Relaxed surfaces of ErZr2ScRu4 (P4mm)

Miller indices refer to the conventional cell with roughly a = 4.6 Å, c = 13.1 Å. A slab's termination, or an adsorbate's site, needn't be the most stable one. Unless it was free, the lattice is the bulk crystal's, which may come from another functional.

A (001) slab (2 Er, 8 Ru, 2 Sc and 4 Zr atoms), relaxed in r2SCAN with the first 6 atoms held:
16
Lattice="4.6071 0 0 0 4.6071 0 0 0 28.3484" pbc="T T F"
Ru 2.304 0 12.59
Ru 0 2.304 12.59
Sc 0 0 14.214
Zr 2.304 2.304 14.243
Ru 2.304 0 15.802
Ru 0 2.304 15.802
Er 0 0 7.886
Ru 2.304 0 9.468
Ru 0 2.304 9.468
Zr 2.304 2.304 10.86
Zr 0 0 11.055
Sc 2.304 2.304 17.362
Zr 0 0 17.528
Ru 2.304 0 18.92
Ru 0 2.304 18.92
Er 2.304 2.304 20.468

A (001) slab (2 Er, 8 Ru, 2 Sc and 4 Zr atoms), relaxed in r2SCAN with the first 8 atoms held:
16
Lattice="4.6071 0 0 0 4.6071 0 0 0 26.5894" pbc="T T F"
Ru 2.304 0 10.807
Ru 0 2.304 10.807
Sc 0 0 12.431
Zr 2.304 2.304 12.459
Ru 2.304 0 14.019
Ru 0 2.304 14.019
Zr 0 0 15.64
Sc 2.304 2.304 15.657
Ru 2.304 0 7.808
Ru 0 2.304 7.808
Zr 2.304 2.304 9.141
Zr 0 0 9.152
Ru 2.304 0 17.293
Ru 0 2.304 17.293
Er 0 0 18.892
Er 2.304 2.304 18.86

A (100) slab (6 Er, 24 Ru, 6 Sc and 12 Zr atoms), relaxed in r2SCAN with the first 16 atoms held:
48
Lattice="4.6071 0 0 0 13.0929 0 0 0 26.7978" pbc="T T F"
Ru 2.304 1.757 12.247
Zr 0 3.316 12.247
Ru 2.304 4.923 12.247
Sc 0 6.547 12.247
Ru 2.304 8.136 12.247
Zr 0 9.757 12.247
Ru 2.304 11.314 12.247
Er 0 13.066 12.247
Ru 0 1.757 14.551
Zr 2.304 3.299 14.551
Ru 0 4.923 14.551
Zr 2.304 6.576 14.551
Ru 0 8.136 14.551
Sc 2.304 9.774 14.551
Ru 0 11.314 14.551
Er 2.304 13.042 14.551
Er 0 13.077 7.404
Sc 0 6.543 7.647
Ru 2.304 1.797 7.728
Zr 0 3.317 7.708
Ru 2.304 11.267 7.712
Ru 2.304 4.911 7.829
Ru 2.304 8.166 7.822
Zr 0 9.763 7.795
Ru 0 1.731 9.896
Zr 2.304 3.283 9.945
Ru 0 4.92 9.945
Zr 2.304 6.566 9.947
Ru 0 11.345 9.91
Er 2.304 13.049 9.867
Ru 0 8.138 9.954
Sc 2.304 9.786 9.981
Sc 0 6.547 16.813
Ru 2.304 8.132 16.844
Ru 2.304 1.737 16.902
Zr 0 3.299 16.858
Ru 2.304 4.925 16.852
Zr 0 9.778 16.851
Ru 2.304 11.35 16.902
Er 0 13.069 16.921
Ru 0 4.934 18.975
Zr 2.304 6.554 19.037
Ru 0 8.126 18.983
Ru 0 1.808 19.067
Zr 2.304 3.318 19.12
Sc 2.304 9.757 19.104
Ru 0 11.265 19.058
Er 2.304 13.072 19.351

A (114) slab (10 Er, 40 Ru, 10 Sc and 20 Zr atoms), relaxed in r2SCAN with the first 16 atoms held:
80
Lattice="6.5155 0 0 0 18.4724 0 0 0 24.7009" pbc="T T F"
Sc 0 0.033 12.326
Zr 3.258 0.021 12.314
Ru 1.629 2.274 12.258
Ru 4.887 2.274 12.258
Er 3.258 4.648 12.322
Er 0 4.665 12.339
Ru 1.629 16.195 12.325
Ru 4.887 16.195 12.325
Ru 1.629 7.078 12.443
Ru 4.887 7.078 12.443
Zr 0 9.32 12.376
Zr 3.258 9.333 12.389
Ru 1.629 11.621 12.368
Ru 4.887 11.621 12.368
Sc 0 13.921 12.359
Zr 3.258 13.941 12.379
Er 0 9.3 7.645
Er 3.258 9.287 7.648
Sc 0 0.005 7.726
Sc 0 4.638 7.722
Zr 3.258 4.612 7.832
Ru 1.662 6.857 7.777
Ru 4.853 6.857 7.777
Zr 0 13.944 7.762
Zr 3.258 13.967 7.803
Zr 3.258 0.038 7.865
Ru 1.645 2.227 7.864
Ru 4.87 2.227 7.864
Ru 1.631 11.772 7.929
Ru 4.884 11.772 7.929
Ru 1.626 16.126 7.923
Ru 4.89 16.126 7.923
Ru 1.633 4.584 9.939
Ru 4.882 4.584 9.939
Ru 1.635 0.013 10.026
Ru 4.88 0.013 10.026
Zr 0 2.304 9.995
Sc 3.258 2.317 10.047
Er 0 6.969 10.009
Er 3.258 7.001 10.047
Ru 1.626 9.369 10.073
Ru 4.89 9.369 10.073
Zr 0 11.629 10.057
Zr 3.258 11.616 10.05
Ru 1.629 13.922 10.077
Ru 4.886 13.922 10.077
Zr 0 16.224 10.072
Sc 3.258 16.196 10.082
Er 0 2.333 14.644
Sc 3.258 11.635 14.623
Ru 1.635 13.912 14.625
Ru 4.881 13.912 14.625
Zr 0 16.201 14.631
Sc 3.258 16.229 14.615
Ru 1.629 18.441 14.636
Ru 4.886 18.441 14.636
Er 3.258 2.346 14.659
Ru 1.625 4.748 14.744
Ru 4.89 4.748 14.744
Zr 0 7.032 14.711
Zr 3.258 7.004 14.682
Ru 1.632 9.347 14.669
Ru 4.884 9.347 14.669
Zr 0 11.65 14.682
Ru 1.651 7.063 16.809
Ru 4.865 7.063 16.809
Ru 1.646 11.621 16.786
Ru 4.869 11.621 16.786
Zr 3.258 13.924 16.809
Ru 1.617 16.089 16.785
Ru 4.898 16.089 16.785
Ru 1.633 2.603 16.934
Ru 4.882 2.603 16.934
Zr 3.258 9.388 16.878
Er 0 0.035 17.028
Zr 0 4.69 16.978
Zr 3.258 4.706 16.969
Sc 0 9.351 16.985
Sc 0 13.916 16.955
Er 3.258 18.448 16.983

A (101) slab (6 Er, 24 Ru, 6 Sc and 12 Zr atoms), relaxed in r2SCAN with the first 22 atoms held:
48
Lattice="4.6071 0 0 0 13.8798 0 0 0 29.3173" pbc="T T F"
Ru 2.304 6.145 11.93
Ru 0 13.243 11.986
Zr 2.304 0.818 12.498
Zr 0 7.674 12.468
Ru 0 2.35 13.037
Ru 2.304 9.144 12.985
Zr 2.304 3.909 13.586
Er 0 10.796 13.567
Ru 0 5.38 14.103
Ru 2.304 12.478 14.159
Sc 2.304 6.926 14.647
Zr 0 0.07 14.677
Ru 2.304 1.586 15.21
Ru 0 8.379 15.158
Sc 0 3.118 15.749
Er 2.304 10.008 15.732
Ru 2.304 4.616 16.276
Ru 0 11.714 16.332
Zr 0 6.145 16.814
Zr 2.304 13.168 16.844
Ru 2.304 7.614 17.331
Ru 0 0.821 17.383
Ru 0 1.001 7.936
Zr 2.304 2.334 8.246
Ru 0 3.84 8.889
Er 0 12.379 9.103
Zr 2.304 5.412 9.347
Ru 2.304 0.122 9.807
Ru 0 6.886 9.916
Sc 2.304 8.506 10.296
Zr 0 1.602 10.383
Ru 0 9.925 10.843
Ru 2.304 3.129 10.866
Sc 0 4.649 11.438
Er 2.304 11.573 11.371
Zr 2.304 2.352 17.929
Er 0 9.249 17.931
Ru 0 3.843 18.432
Ru 2.304 10.944 18.459
Sc 2.304 5.399 18.898
Zr 0 12.368 18.989
Ru 2.304 0.058 19.365
Ru 0 6.863 19.492
Sc 0 1.553 20.08
Er 2.304 8.43 20.19
Ru 2.304 3.162 20.428
Zr 0 4.699 20.978
Ru 2.304 5.937 21.394
